Relaxed surfaces of TlIn2Nb3B6Mo3 (Immm)

Miller indices refer to the conventional cell with roughly a = 3.2 Å, b = 3.1 Å, c = 85.0 Å. A slab's termination, or an adsorbate's site, needn't be the most stable one. Unless it was free, the lattice is the bulk crystal's, which may come from another functional.

A (001) slab (12 B, 4 In, 6 Mo, 6 Nb and 2 Tl atoms), relaxed in r2SCAN+rVV10:
30
Lattice="3.1014 0 0 0 3.2019 0 0 0 53.9494" pbc="T T F"
Tl 0 0 7.451
In 1.551 1.601 9.966
In 1.551 1.601 12.86
Nb 0 0 14.948
B 1.551 1.601 15.792
B 0 1.601 16.736
Mo 1.551 0 17.488
Nb 0 1.601 19.27
B 1.551 0 20.051
B 0 0 21.06
Mo 1.551 1.601 21.783
Nb 0 0 23.594
B 1.551 1.601 24.382
B 0 1.601 25.371
Mo 1.551 0 26.089
Mo 0 1.601 27.86
B 1.551 0 28.579
B 0 0 29.568
Nb 1.551 1.601 30.356
Mo 0 0 32.166
B 1.551 1.601 32.889
B 0 1.601 33.898
Nb 1.551 0 34.679
Mo 0 1.601 36.462
B 1.551 0 37.214
B 0 0 38.157
Nb 1.551 1.601 39.001
In 0 0 41.09
In 0 0 43.983
Tl 1.551 1.601 46.498

A (1 1 10) slab (60 B, 20 In, 30 Mo, 30 Nb and 10 Tl atoms), relaxed in r2SCAN+rVV10 with the first 60 atoms held:
150
Lattice="4.4577 0 0 -0.3552 43.9581 0 0 0 26.8602" pbc="T T F"
Nb 1.589 14.01 11.459
Nb 0.44 18.475 11.477
Nb 3.747 22.941 11.496
Mo 2.597 27.353 11.5
Mo 1.447 31.802 11.514
Mo 0.297 36.24 11.525
In 3.605 41 11.62
Tl 3.889 6.138 11.7
B 3.818 14.829 11.674
B 2.668 19.231 11.675
B 1.518 23.705 11.696
B 0.368 28.048 11.682
B 3.676 32.5 11.697
B 2.526 36.967 11.715
In 1.661 8.612 12.348
In 3.605 43.813 12.357
Tl 1.732 2.329 13.005
B 2.739 15.458 12.99
B 1.589 19.925 13.008
B 0.44 24.378 13.023
B 3.747 28.72 13.009
B 2.597 33.195 13.03
B 1.447 37.597 13.032
In 1.661 11.426 13.085
Mo 0.511 16.185 13.18
Mo 3.818 20.623 13.191
Mo 2.668 25.072 13.205
Nb 1.518 29.484 13.209
Nb 0.368 33.95 13.228
Nb 3.676 38.415 13.246
Nb 3.889 13.446 13.614
Nb 2.739 17.91 13.632
Nb 1.589 22.377 13.651
Mo 0.44 26.788 13.655
Mo 3.747 31.238 13.669
Mo 2.597 35.676 13.68
B 1.661 14.264 13.829
B 0.511 18.666 13.83
B 2.668 27.483 13.837
In 1.447 40.435 13.775
Tl 1.732 5.574 13.855
B 3.818 23.141 13.851
B 1.518 31.936 13.852
B 0.368 36.403 13.87
In 3.96 8.048 14.503
In 1.447 43.249 14.512
B 0.582 14.894 15.145
Tl 4.031 1.765 15.16
In 3.96 10.861 15.24
B 3.889 19.361 15.164
B 2.739 23.813 15.178
B 1.589 28.156 15.164
B 0.44 32.63 15.185
B 3.747 37.032 15.187
Mo 2.81 15.621 15.335
Mo 1.661 20.059 15.346
Mo 0.511 24.508 15.36
Nb 3.818 28.919 15.364
Nb 2.668 33.386 15.383
Nb 1.518 37.85 15.401
Tl 3.829 7.946 7.076
In 1.608 9.813 8.419
In 1.576 12.666 8.723
B 2.612 16.73 8.809
B 1.468 21.173 8.793
B 0.32 25.63 8.81
B 3.635 29.925 8.753
B 2.479 34.332 8.765
B 1.342 38.512 8.751
Nb 1.384 30.621 8.923
Nb 0.232 35.008 8.902
Nb 3.509 39.356 8.972
Mo 0.362 17.319 9.069
B 0.411 19.792 9.123
Mo 3.705 21.757 9.067
B 3.717 24.245 9.145
Mo 2.555 26.211 9.122
Nb 3.719 14.681 9.331
Nb 2.632 19.101 9.327
Nb 1.479 23.531 9.344
B 2.546 28.635 9.291
B 1.409 33.042 9.331
Tl 1.639 6.669 9.39
Mo 0.319 27.946 9.43
Mo 3.636 32.37 9.444
B 0.215 37.407 9.385
In 1.345 41.444 9.412
B 1.55 15.489 9.468
Mo 2.461 36.715 9.464
In 1.705 0.309 10.3
In 3.859 9.098 10.293
Tl 3.92 2.719 10.42
B 1.463 29.32 10.847
In 3.832 12.008 10.853
B 0.45 16.028 10.873
B 3.747 20.513 10.887
B 2.593 24.959 10.9
B 0.308 33.765 10.854
B 3.596 38.135 10.867
Mo 2.657 16.772 11.094
Mo 1.517 21.196 11.092
Mo 0.347 25.63 11.117
Nb 3.672 30.061 11.085
Nb 2.527 34.497 11.092
Nb 1.366 38.934 11.077
Mo 2.761 26.231 15.743
Nb 1.742 12.926 15.784
Nb 0.581 17.364 15.768
Nb 3.894 21.799 15.775
Mo 1.591 30.665 15.768
Mo 0.451 35.089 15.766
B 3.97 13.726 15.994
B 2.799 18.096 16.006
B 1.645 22.541 16.013
B 0.515 26.902 15.96
B 3.818 31.348 15.973
B 2.658 35.833 15.987
In 3.734 39.853 16.007
Tl 4.001 5.184 16.44
In 1.758 7.594 16.56
In 3.707 42.763 16.567
In 1.763 10.417 17.448
Mo 0.647 15.146 17.397
Mo 3.93 19.491 17.416
Mo 2.789 23.915 17.43
B 1.558 36.372 17.393
Tl 1.824 1.234 17.47
B 2.893 14.454 17.475
B 1.699 18.819 17.529
Nb 1.629 28.33 17.516
Nb 0.476 32.76 17.533
Nb 3.847 37.179 17.529
B 0.562 23.226 17.57
Mo 0.553 25.65 17.739
B 3.849 27.615 17.715
B 2.697 32.069 17.737
Mo 3.861 30.104 17.793
Mo 2.746 34.542 17.791
Nb 4.057 12.505 17.888
Nb 1.724 21.24 17.937
Nb 2.876 16.853 17.959
B 1.765 13.349 18.109
B 0.629 17.529 18.095
B 3.93 21.936 18.108
B 2.788 26.231 18.05
B 1.64 30.688 18.068
B 0.496 35.131 18.051
In 1.532 39.195 18.137
In 1.5 42.048 18.441
Tl 3.737 43.915 19.784

A (1 1 12) slab (60 B, 20 In, 30 Mo, 30 Nb and 10 Tl atoms), relaxed in r2SCAN+rVV10 with the first 82 atoms held:
150
Lattice="4.4577 0 0 1.8026 44.5747 0 0 0 28.6507" pbc="T T F"
Tl 3.747 8.28 11.64
Mo 1.376 23.344 11.705
B 2.455 27.102 11.719
Nb 1.447 16.155 11.78
Mo 4.684 27.787 11.934
B 1.305 31.44 11.915
In 3.818 1.973 11.993
B 3.676 16.961 12.034
Nb 4.755 20.613 12.014
B 2.526 21.358 12.249
Nb 3.605 25.074 12.249
Nb 3.534 32.193 12.152
B 4.613 35.909 12.152
In 1.518 10.72 12.407
Nb 2.384 36.654 12.386
B 3.463 40.305 12.366
B 1.376 25.827 12.485
Mo 2.455 29.48 12.466
Nb 5.692 41.112 12.62
B 4.684 30.165 12.681
Mo 5.763 33.923 12.695
Tl 1.589 4.412 12.76
B 3.534 34.611 12.912
Mo 4.613 38.355 12.921
B 2.384 39.072 13.146
In 3.463 43.104 13.246
In 1.518 13.494 13.279
B 2.597 17.527 13.379
Mo 4.826 18.244 13.605
B 1.447 21.987 13.614
Tl 1.589 7.612 13.766
Mo 3.676 22.676 13.83
B 4.755 26.434 13.844
Nb 3.747 15.487 13.906
B 3.605 30.772 14.04
In 1.661 1.305 14.118
Nb 2.597 19.945 14.139
Mo 2.526 27.119 14.059
B 1.518 16.293 14.159
Nb 1.376 31.525 14.277
B 2.455 35.24 14.277
B 4.826 20.69 14.374
Nb 1.447 24.405 14.374
In 3.818 10.052 14.532
Nb 4.684 35.986 14.511
B 5.763 39.637 14.491
B 3.676 25.159 14.611
Mo 4.755 28.812 14.591
Nb 3.534 40.444 14.745
B 2.526 29.497 14.807
Mo 3.605 33.255 14.82
Tl 3.889 3.744 14.885
B 1.376 33.943 15.037
Mo 2.455 37.687 15.046
B 4.684 38.404 15.271
In 3.818 12.826 15.405
In 5.763 42.436 15.371
B 4.897 16.859 15.505
Mo 2.668 17.576 15.73
B 3.747 21.319 15.739
Tl 3.889 6.944 15.891
Nb 1.589 14.819 16.031
Mo 1.518 22.008 15.956
B 2.597 25.766 15.969
In 3.96 0.637 16.243
Mo 4.826 26.451 16.185
B 1.447 30.104 16.165
B 3.818 15.625 16.284
Nb 4.897 19.277 16.265
Nb 3.676 30.857 16.402
B 4.755 34.572 16.402
B 2.668 20.022 16.499
Nb 3.747 23.737 16.499
Nb 2.526 35.318 16.636
B 3.605 38.969 16.617
In 1.661 9.384 16.658
B 1.518 24.491 16.736
Mo 2.597 28.144 16.716
B 4.826 28.829 16.932
Mo 1.447 32.587 16.946
Nb 5.834 39.776 16.87
Tl 1.732 3.076 17.01
Tl 3.687 10.43 7.076
In 1.465 12.157 8.58
In 1.425 14.986 8.965
Tl 1.493 9.002 9.346
B 2.471 18.997 9.262
B 1.33 23.431 9.432
Mo 4.681 19.571 9.551
Nb 3.58 16.932 9.688
B 4.731 22.036 9.714
Mo 3.569 24.002 9.745
B 4.639 27.884 9.659
B 3.492 32.182 9.829
B 1.408 17.725 9.86
Nb 2.493 21.338 9.889
B 3.575 26.488 9.96
Mo 2.419 28.456 10.01
Nb 1.339 25.757 10.111
Nb 5.704 32.868 10.052
B 2.337 36.593 10.066
Nb 4.548 37.262 10.249
B 2.405 30.862 10.298
B 5.661 40.788 10.275
In 3.715 11.309 10.402
Mo 4.637 30.169 10.411
Nb 3.371 41.615 10.533
B 5.725 35.273 10.566
Mo 3.495 34.596 10.652
B 4.535 39.647 10.846
Mo 2.321 38.955 10.888
In 3.687 14.19 11.069
In 5.667 43.692 11.06
B 4.767 18.199 11.293
Mo 2.515 18.931 11.548
B 3.609 22.677 11.514
B 3.673 33.254 17.137
Mo 4.766 37 17.102
B 2.514 37.732 17.357
In 1.614 12.239 17.591
In 3.595 41.741 17.582
B 2.747 16.284 17.805
Mo 4.96 16.976 17.763
Mo 3.786 21.334 17.998
Nb 3.911 14.315 18.117
B 1.556 20.658 18.085
In 1.763 0.047 18.248
Mo 2.644 25.762 18.24
B 1.62 15.142 18.376
Nb 2.733 18.669 18.402
B 4.876 25.069 18.352
Nb 1.485 30.174 18.54
B 4.945 19.338 18.585
Nb 1.578 23.063 18.599
Mo 4.863 27.475 18.641
B 3.706 29.443 18.69
B 3.789 23.749 18.821
Nb 4.788 34.593 18.762
B 5.874 38.206 18.791
Mo 3.713 31.929 18.906
B 2.551 33.895 18.936
B 2.642 28.047 18.992
Nb 3.702 38.999 18.962
Mo 2.601 36.359 19.1
B 1.494 32.5 19.219
Tl 3.986 2.354 19.304
B 4.81 36.934 19.388
In 5.857 40.945 19.686
In 5.816 43.774 20.07
Tl 1.791 0.926 21.575

A (110) slab (60 B, 20 In, 30 Mo, 30 Nb and 10 Tl atoms), relaxed in r2SCAN+rVV10 with the first 60 atoms held:
150
Lattice="4.4577 0 0 -2.2289 42.5235 0 0 0 24.8047" pbc="T T F"
Tl 0.142 1.677 10.732
In 2.371 4.234 10.732
In 2.371 7.143 10.732
Nb 0.142 9.231 10.732
B 2.371 10.077 10.732
B 0.142 15.346 10.732
Mo 2.371 16.067 10.732
Nb 0.142 17.88 10.732
B 2.371 18.67 10.732
B 0.142 23.854 10.732
Nb 2.371 24.643 10.732
Mo 0.142 26.456 10.732
B 2.371 27.178 10.732
B 0.142 32.446 10.732
Nb 2.371 33.292 10.732
In 0.142 35.38 10.732
In 0.142 38.289 10.732
Tl -2.087 40.846 10.732
B 1.292 11.02 11.845
Mo 3.521 11.771 11.845
Nb 1.292 13.555 11.845
B 3.521 14.336 11.845
B 1.292 19.657 11.845
Mo -0.937 20.375 11.845
Mo 1.292 22.149 11.845
B -0.937 22.867 11.845
B 1.292 28.187 11.845
Nb -0.937 28.969 11.845
Mo 1.292 30.752 11.845
B -0.937 31.504 11.845
Tl 2.442 1.677 12.959
In 0.213 4.234 12.959
In 0.213 7.143 12.959
Nb 2.442 9.231 12.959
B 0.213 10.077 12.959
B 2.442 15.346 12.959
Mo 0.213 16.067 12.959
Nb 2.442 17.88 12.959
B 0.213 18.67 12.959
B 2.442 23.854 12.959
Nb 0.213 24.643 12.959
Mo 2.442 26.456 12.959
B 0.213 27.178 12.959
B 2.442 32.446 12.959
Nb 0.213 33.292 12.959
In 2.442 35.38 12.959
In 2.442 38.289 12.959
Tl 0.213 40.846 12.959
B 3.592 11.02 14.073
Mo 1.363 11.771 14.073
Nb 3.592 13.555 14.073
B 1.363 14.336 14.073
B -0.866 19.657 14.073
Mo 1.363 20.375 14.073
Mo -0.866 22.149 14.073
B 1.363 22.867 14.073
B -0.866 28.187 14.073
Nb 1.363 28.969 14.073
Mo -0.866 30.752 14.073
B 1.363 31.504 14.073
Nb 1.163 13.61 7.41
B 3.406 14.328 7.412
B 1.157 19.751 7.426
B -1.072 22.772 7.426
B 1.177 28.196 7.412
Nb -1.066 28.913 7.409
B 1.161 11.202 7.458
B -1.069 31.321 7.458
Mo 3.363 11.856 7.588
Mo -1.064 20.416 7.6
Mo 1.165 22.107 7.599
Mo 1.134 30.667 7.589
Tl 2.345 1.847 8.202
B 0.111 18.534 8.18
B 2.339 23.989 8.181
Tl 0.112 40.675 8.198
B 2.339 15.45 8.276
B 0.11 27.074 8.277
B 0.091 10.181 8.434
B 2.32 32.343 8.433
In 0.111 7.17 8.515
Nb 2.269 9.361 8.507
Nb 2.324 17.901 8.499
Nb 0.095 24.622 8.5
Nb 0.04 33.163 8.506
In 2.34 35.353 8.515
In 0.119 4.251 8.645
Mo 0.101 16.039 8.574
Mo 2.329 26.484 8.574
In 2.347 38.273 8.643
Nb 3.447 13.57 9.629
B 1.231 14.345 9.607
B -0.998 28.178 9.607
Nb 1.219 28.954 9.629
B 3.459 11.048 9.663
Mo 1.212 11.827 9.67
B -1.013 19.651 9.653
Mo 1.196 20.394 9.654
Mo -1.033 22.13 9.654
B 1.216 22.873 9.652
Mo -1.017 30.696 9.67
B 1.23 31.476 9.663
In 2.467 4.249 15.073
Mo 2.515 16.1 15.142
Mo 0.286 26.423 15.141
In 0.234 38.273 15.076
Nb 0.291 9.275 15.176
B 2.511 10.101 15.187
B 0.279 15.358 15.152
Nb 0.291 17.866 15.177
B 2.502 18.655 15.195
B 0.272 23.868 15.196
Nb 2.52 24.658 15.177
B 2.507 27.166 15.151
B 0.283 32.423 15.186
Nb 2.52 33.249 15.177
Tl 0.236 1.672 15.299
In 2.501 7.199 15.3
In 0.274 35.324 15.299
Tl -1.997 40.851 15.296
Mo 3.648 11.809 16.207
Mo -0.807 20.341 16.214
Mo 1.422 22.182 16.215
Mo 1.419 30.715 16.208
Nb 1.422 13.649 16.318
Nb -0.807 28.875 16.318
B 1.43 11.201 16.447
B -0.8 31.322 16.447
B 1.417 19.747 16.515
B -0.811 22.778 16.515
B 3.637 14.294 16.598
B 1.407 28.231 16.6
In 0.248 4.467 17.105
In -1.988 38.06 17.111
Mo 0.348 16.146 17.222
Mo 2.576 26.378 17.221
B 0.32 10.265 17.338
B 2.549 32.258 17.338
Nb 2.595 9.434 17.36
B 2.578 15.501 17.383
Nb 2.575 17.902 17.396
B 0.338 18.646 17.385
B 2.566 23.878 17.385
Nb 0.346 24.622 17.396
B 0.348 27.023 17.383
Nb 0.365 33.09 17.36
In 2.535 35.155 17.548
In 0.303 7.37 17.552
Tl 2.491 2.022 17.711
Tl 0.253 40.504 17.711

A (1 1 14) slab (60 B, 20 In, 30 Mo, 30 Nb and 10 Tl atoms), relaxed in r2SCAN+rVV10 with the first 84 atoms held:
150
Lattice="4.4577 0 0 -0.4973 45.2926 0 0 0 29.4769" pbc="T T F"
Mo 3.321 37.111 11.738
Mo 2.384 21.406 11.911
B 1.092 37.788 11.987
Nb 3.25 44.296 12
Nb 1.305 18.638 12.082
B 3.463 25.145 12.096
Mo 2.171 41.527 12.172
Mo 1.234 25.823 12.344
B 3.534 19.432 12.374
B -0.058 42.233 12.43
Tl 1.447 6.862 12.51
In 1.376 13.179 12.454
Nb 0.155 23.08 12.525
B 2.313 29.576 12.535
In 1.518 0.964 12.719
B 2.384 23.814 12.794
Mo 0.084 30.251 12.782
B 1.163 33.9 12.934
Nb 3.463 27.525 12.969
B 1.234 28.266 13.241
Nb 3.392 34.642 13.206
Mo 2.313 31.916 13.393
B 0.013 38.353 13.38
In 1.376 15.91 13.455
B 0.084 32.59 13.64
Nb 2.242 39.086 13.649
In 1.518 3.694 13.721
Tl 1.447 10.011 13.665
B 2.455 19.933 13.744
Mo 1.163 36.344 13.83
B 3.321 42.735 13.801
Mo 0.226 20.639 14.003
B 3.392 37.021 14.078
Nb 1.092 43.529 14.092
Nb 3.605 17.871 14.174
B 1.305 24.378 14.188
Mo 0.013 40.76 14.263
Mo 3.534 25.056 14.436
In 3.676 12.412 14.545
B 1.376 18.665 14.465
B 2.242 41.466 14.522
Tl 3.747 6.095 14.601
Nb 2.455 22.313 14.617
B 0.155 28.809 14.626
In 3.818 0.197 14.811
B 0.226 23.047 14.886
Mo 2.384 29.484 14.873
B 3.463 33.133 15.025
Nb 1.305 26.758 15.06
B 3.534 27.499 15.332
Nb 1.234 33.875 15.297
In 3.676 15.143 15.546
Mo 0.155 31.149 15.484
B 2.313 37.586 15.472
B 2.384 31.823 15.731
Nb 0.084 38.319 15.741
In 3.818 2.927 15.812
Tl 3.747 9.244 15.756
B 0.297 19.166 15.835
Mo 3.463 35.577 15.921
B 1.163 41.968 15.892
Mo 2.526 19.872 16.094
B 1.234 36.254 16.17
Nb 3.392 42.762 16.183
Nb 1.447 17.104 16.265
B 3.605 23.611 16.279
Mo 2.313 39.994 16.355
Mo 1.376 24.289 16.528
In 1.518 11.645 16.637
B 3.676 17.898 16.557
B 0.084 40.699 16.613
Tl 1.589 5.328 16.693
Nb 0.297 21.546 16.708
B 2.455 28.042 16.718
In 1.163 44.722 16.902
B 2.526 22.28 16.977
Mo 0.226 28.717 16.965
B 1.305 32.366 17.117
Nb 3.605 25.991 17.152
B 1.376 26.732 17.424
Nb 3.534 33.108 17.389
In 1.518 14.376 17.638
Mo 2.455 30.382 17.576
B 0.155 36.819 17.563
Tl 3.574 13.167 7.117
In 1.347 14.816 8.71
In 1.271 17.624 9.202
Tl 1.38 11.639 9.291
B 2.328 21.592 9.658
Nb 3.445 19.507 10.013
Mo 0.084 22.152 9.991
B 1.185 26.015 10.078
B 1.264 20.288 10.2
B 0.124 24.611 10.304
Nb 2.345 23.897 10.425
Mo 3.423 26.576 10.416
In 3.591 13.857 10.484
B 0.038 30.459 10.516
B 3.43 29.05 10.754
Nb 1.194 28.309 10.865
Mo 2.274 31.015 10.892
B 3.336 34.757 10.873
Nb 1.09 35.423 11.133
In 3.542 16.711 11.268
B 2.257 33.41 11.282
B 2.176 39.148 11.346
Mo 0.034 32.708 11.371
Tl 3.641 10.731 11.498
Nb -0.057 39.822 11.549
B 0.174 20.7 11.676
B 1.035 43.39 11.734
In 1.544 2.219 17.776
B 0.22 31.038 17.796
Nb 2.38 37.506 17.867
Mo 1.305 34.796 17.959
B 3.46 41.183 17.997
B 2.611 18.475 18.109
Mo 0.365 19.173 18.097
B 3.538 35.45 18.225
Nb 3.778 16.486 18.307
Nb 1.223 41.937 18.299
Mo 0.167 39.187 18.377
Mo 3.645 23.519 18.536
B 1.48 17.313 18.619
B 1.415 22.839 18.591
B 2.372 39.893 18.669
Nb 2.591 20.836 18.812
Tl 3.798 4.621 18.942
B 0.346 21.497 19.029
Mo 2.501 27.931 18.986
B 0.277 27.232 19.062
In 3.47 43.866 19.114
Nb 1.436 25.217 19.217
B 3.648 25.892 19.471
Mo 0.258 29.623 19.465
Nb 1.336 32.306 19.484
In 3.735 1.506 19.648
B 3.557 31.582 19.622
B 2.497 30.171 19.845
Mo 3.571 34.039 19.924
Nb 0.186 36.694 19.921
B 2.406 35.994 20.066
B 1.272 40.298 20.145
B 1.352 34.591 20.256
Nb 3.554 41.06 20.347
Mo 2.461 38.443 20.351
B 0.217 38.99 20.664
Tl 1.532 3.493 21.142
In 1.381 42.864 21.234
In 1.462 0.377 21.296

A (118) slab (60 B, 20 In, 30 Mo, 30 Nb and 10 Tl atoms), relaxed in r2SCAN+rVV10 with the first 54 atoms held:
150
Lattice="4.4577 0 0 1.9447 43.4471 0 0 0 25.4547" pbc="T T F"
Mo 5.181 24.191 10.729
Mo 0.795 13.577 10.781
In 6.189 40.673 10.769
In 1.945 8.819 10.922
Nb 1.874 19.785 10.944
B 2.953 24.894 10.876
Nb 3.024 15.323 11.147
B 4.102 20.557 11.106
B 0.795 16.087 11.307
Tl 3.96 43.176 11.293
Nb 4.174 10.863 11.35
B 1.945 11.69 11.524
B 4.031 34.498 11.751
Nb 1.803 35.326 11.924
Tl 2.016 3.012 11.981
B 5.181 30.101 11.967
Nb 2.953 30.866 12.128
B 1.874 25.631 12.169
Nb 4.102 26.404 12.331
B 3.024 21.295 12.398
In 4.031 37.37 12.352
In 4.245 5.515 12.506
Mo 5.252 21.998 12.545
Mo 5.181 32.611 12.493
B 4.174 16.847 12.604
B 2.953 33.347 12.648
Mo 1.874 28.178 12.703
B 0.866 12.384 12.807
Mo 1.945 17.553 12.752
Mo 3.024 23.734 12.909
B 4.102 28.885 12.851
In 4.031 40.217 12.949
Mo 3.095 13.12 12.961
In 4.245 8.362 13.102
Nb 4.174 19.328 13.124
B 5.252 24.437 13.057
Nb 0.866 14.866 13.327
B 1.945 20.1 13.286
Nb 2.016 10.406 13.53
B 3.095 15.63 13.487
Tl 6.26 42.72 13.474
B 4.245 11.234 13.704
B 1.874 34.041 13.931
B 3.024 29.644 14.148
Nb 4.102 34.869 14.105
Tl 4.316 2.555 14.161
B 4.174 25.174 14.349
Nb 5.252 30.409 14.308
Nb 1.945 25.947 14.511
In 1.874 36.913 14.533
B 5.323 20.838 14.579
In 2.087 5.058 14.686
Mo 3.095 21.541 14.726
Mo 3.024 32.155 14.674
Tl 1.964 4.354 7.369
B 3.925 35.164 7.418
B 5.065 31.006 7.646
Nb 1.643 35.993 7.561
Nb 2.819 31.684 7.747
In 3.942 38.065 7.834
B 1.762 26.611 7.854
Nb 3.969 27.313 7.985
B 2.905 22.329 8.127
B 2.807 34.096 8.13
Mo 5.051 33.41 8.233
B 4.054 17.877 8.331
B 3.996 29.746 8.275
Mo 5.141 22.925 8.409
Mo 1.764 29.082 8.42
In 4.2 6.382 8.499
B 0.746 13.422 8.531
B 1.845 20.962 8.525
B 5.131 25.351 8.457
Mo 1.834 18.476 8.576
Mo 2.905 24.673 8.632
B 2.999 16.512 8.723
In 3.934 40.918 8.7
Tl 6.152 43.321 8.665
In 4.159 9.268 8.764
Mo 2.951 14.036 8.776
Nb 4.065 20.262 8.765
Nb 0.761 15.831 8.961
Nb 1.849 11.39 9.19
B 4.132 12.22 9.265
Tl 4.226 3.218 9.647
B 1.732 34.9 9.559
Nb 3.96 35.696 9.734
B 2.893 30.546 9.763
B 4.046 26.119 9.978
Nb 5.113 31.283 9.964
In 1.749 37.774 10.049
B 5.176 21.769 10.25
Nb 1.798 26.869 10.177
Mo 2.884 33.016 10.305
In 1.988 5.887 10.42
Mo 2.932 22.449 10.432
B 1.873 17.323 10.455
Mo 4.028 28.622 10.508
B 5.123 33.769 10.48
B 3.038 12.839 10.648
Mo 4.102 18.017 10.627
B 1.811 29.33 10.664
B 2.007 16.401 14.791
Mo 4.174 27.715 14.828
B 5.238 32.892 14.807
Mo 4.248 17.11 14.947
B 3.153 11.962 14.975
Mo 5.345 23.282 15.023
B 1.946 28.408 14.999
In 1.831 39.845 15.034
Mo 0.934 12.716 15.149
B 3.1 23.962 15.205
Nb 2.02 18.863 15.278
In 2.069 7.957 15.405
Nb 3.163 14.449 15.491
B 4.23 19.613 15.477
Nb 4.316 10.035 15.721
B 0.925 15.185 15.692
Tl 4.05 42.513 15.807
B 2.087 10.831 15.896
B 4.144 33.511 16.189
Nb 1.969 34.342 16.265
Nb 3.057 29.9 16.494
Nb 4.211 25.469 16.689
B 5.278 29.22 16.732
Mo 5.325 31.696 16.678
In 4.117 36.463 16.691
Tl 2.124 2.411 16.79
In 4.343 4.813 16.755
Mo 5.371 21.059 16.823
B 1.973 24.769 16.93
Mo 1.985 27.256 16.878
B 3.073 32.31 16.924
Mo 2.054 16.649 17.034
B 3.145 20.381 16.998
Mo 3.135 22.806 17.045
In 4.076 39.35 16.956
B 4.222 27.854 17.123
Mo 3.225 12.321 17.222
B 4.28 15.986 17.18
B 1.011 11.635 17.325
B 5.371 23.402 17.328
Nb 4.307 18.418 17.469
In 4.334 7.667 17.62
B 2.056 19.12 17.601
Nb 0.999 14.047 17.708
B 3.211 14.725 17.809
Nb 2.176 9.738 17.894
B 4.351 10.568 18.036
Tl 1.854 41.378 18.086

A (116) slab (60 B, 20 In, 30 Mo, 30 Nb and 10 Tl atoms), relaxed in r2SCAN+rVV10 with the first 60 atoms held:
150
Lattice="4.4577 0 0 -0.2131 43.0455 0 0 0 25.8337" pbc="T T F"
B 2.016 16.197 10.898
Mo 0.866 23.091 10.854
Tl 4.316 2.348 10.977
Mo 4.245 16.91 11.01
B 3.095 23.8 10.965
B 3.166 11.751 11.327
Nb 2.016 18.701 11.291
In 2.087 4.875 11.374
Mo 0.937 12.493 11.443
B 4.245 19.481 11.414
B 4.174 33.436 11.352
Nb 1.945 34.272 11.484
Nb 3.166 14.255 11.72
In 2.087 7.748 11.825
B 0.937 15.027 11.842
B 0.866 29.056 11.791
In 4.174 36.335 11.808
Nb 3.095 29.828 11.913
Nb 4.316 9.811 12.149
B 2.016 24.602 12.219
Mo 0.866 31.59 12.19
B 2.087 10.647 12.281
Nb 4.245 25.382 12.342
B 3.095 32.332 12.306
In 4.174 39.208 12.259
Mo 2.016 27.173 12.623
B 3.166 20.283 12.668
B 4.245 27.886 12.735
Tl 1.945 41.735 12.656
Mo 0.937 20.992 12.779
B 4.316 15.851 13.099
Mo 3.166 22.745 13.055
Tl 2.158 2.003 13.177
Mo 2.087 16.564 13.211
B 0.937 23.454 13.166
B 1.008 11.405 13.527
Nb 4.316 18.355 13.492
In 4.387 4.529 13.574
Mo 3.237 12.147 13.644
B 2.087 19.135 13.615
B 2.016 33.091 13.553
Nb 4.245 33.926 13.684
Nb 1.008 13.909 13.921
In 4.387 7.402 14.026
B 3.237 14.681 14.042
B 3.166 28.71 13.992
In 2.016 35.989 14.009
Nb 0.937 29.482 14.113
Nb 2.158 9.465 14.35
B 4.316 24.256 14.42
Mo 3.166 31.244 14.39
B 4.387 10.301 14.481
Nb 2.087 25.036 14.542
B 0.937 31.987 14.507
In 2.016 38.862 14.46
Mo 4.316 26.827 14.824
B 1.008 19.937 14.868
B 2.087 27.54 14.936
Tl 4.245 41.389 14.857
Mo 3.237 20.647 14.98
B 0.753 29.753 7.41
Nb 2.97 30.466 7.515
In 4.107 37.175 7.783
B 1.905 25.369 7.862
B 2.966 32.837 7.939
In 4.153 40.058 7.931
Tl 1.922 42.385 7.88
Nb 4.181 10.604 7.961
B 1.995 11.451 7.998
Nb 4.11 26.077 7.956
Mo 0.71 32.17 7.972
B 4.138 28.522 8.099
B 3.044 21.11 8.348
Mo 1.904 27.861 8.299
Tl 2.066 2.911 8.519
B 0.814 24.142 8.531
Mo 0.826 21.715 8.602
Mo 3.043 23.472 8.735
B 4.188 16.674 8.75
B 1.988 19.762 8.811
B 0.889 12.322 8.97
Mo 1.961 17.286 8.973
Nb 4.207 19.078 9.087
B 1.9 33.694 9.053
Nb 4.093 34.506 9.244
Mo 3.125 12.85 9.33
B 3.128 15.357 9.336
In 4.303 5.236 9.397
In 4.262 8.141 9.517
Nb 0.879 14.676 9.504
B 3.034 29.393 9.569
In 1.882 36.567 9.623
Nb 0.798 30.149 9.715
Nb 2 10.186 9.919
B 4.187 24.982 10.008
Mo 3.022 31.87 10.033
In 1.93 39.523 10.001
B 4.24 11.026 10.117
B 0.811 32.641 10.147
Nb 1.942 25.742 10.17
Mo 4.168 27.507 10.407
Tl 4.166 42.174 10.411
B 0.859 20.65 10.499
B 1.952 28.22 10.528
Mo 3.073 21.334 10.646
Mo 1.03 22.403 15.188
B 2.151 15.517 15.306
B 3.243 23.088 15.334
Tl 4.395 1.563 15.422
Mo -0.066 16.23 15.426
B 3.292 11.096 15.687
Nb 2.161 17.995 15.664
B -0.138 32.711 15.716
In 2.172 4.215 15.832
Mo 1.081 11.867 15.801
B -0.085 18.755 15.826
Nb 2.103 33.551 15.914
Nb 3.304 13.589 16.119
In 2.221 7.171 16.21
B 1.068 14.345 16.264
Nb 3.224 29.061 16.329
In -0.159 35.597 16.316
In 4.257 38.501 16.437
B 0.975 28.381 16.498
Mo 0.977 30.887 16.503
Nb 0.009 9.232 16.589
Nb -0.105 24.659 16.747
B 2.202 10.044 16.781
Mo 2.142 26.451 16.861
B 3.213 31.415 16.864
B 2.115 23.975 17.023
Mo 1.06 20.265 17.099
B -0.085 27.064 17.083
Mo 3.276 22.022 17.232
B 3.289 19.595 17.303
Tl 2.036 40.826 17.315
Mo 2.198 15.876 17.535
B 1.059 22.627 17.486
B -0.035 15.215 17.735
B 2.108 32.286 17.836
In 4.407 3.68 17.902
B 1.136 10.901 17.894
Mo 3.392 11.567 17.862
Nb -0.008 17.66 17.878
Nb -0.079 33.133 17.873
Tl 2.181 1.353 17.953
B 2.198 18.369 17.971
In -0.005 6.563 18.05
Nb 1.133 13.272 18.318
B 3.349 13.984 18.423
